Relaxed surfaces of ZrAs2 (P4/nmm)

Miller indices refer to the conventional cell with roughly a = 3.8 Å, c = 8.1 Å. A slab's termination, or an adsorbate's site, needn't be the most stable one. Unless it was free, the lattice is the bulk crystal's, which may come from another functional.

A (001) slab (4 As and 2 Zr atoms), relaxed in r2SCAN:
6
Lattice="3.7645 0 0 0 3.7645 0 0 0 21.201" pbc="T T F"
As 2.823 2.823 7.515
Zr 0.941 0.941 8.429
As 2.823 0.941 10.601
As 0.941 2.823 10.601
Zr 2.823 2.823 12.772
As 0.941 0.941 13.686

A (001) slab with CO added as an adsorbate (8 As, 1 C, 1 O and 4 Zr atoms), relaxed in r2SCAN with the first 8 atoms held:
14
Lattice="3.7645 3.7645 0 -3.7645 3.7645 0 0 0 21.201" pbc="T T F"
As -0.941 2.823 6.265
As 2.823 2.823 6.265
Zr 0.941 0.941 7.179
Zr 0.941 4.706 7.179
As -0.941 0.941 9.351
As -2.823 2.823 9.351
As 0.941 2.823 9.351
As -0.941 4.706 9.351
Zr -0.941 2.825 11.511
Zr 2.823 2.825 11.538
As 0.941 0.943 12.43
As 0.941 4.707 12.43
C -0.941 6.586 13.868
O -0.941 6.583 15.003
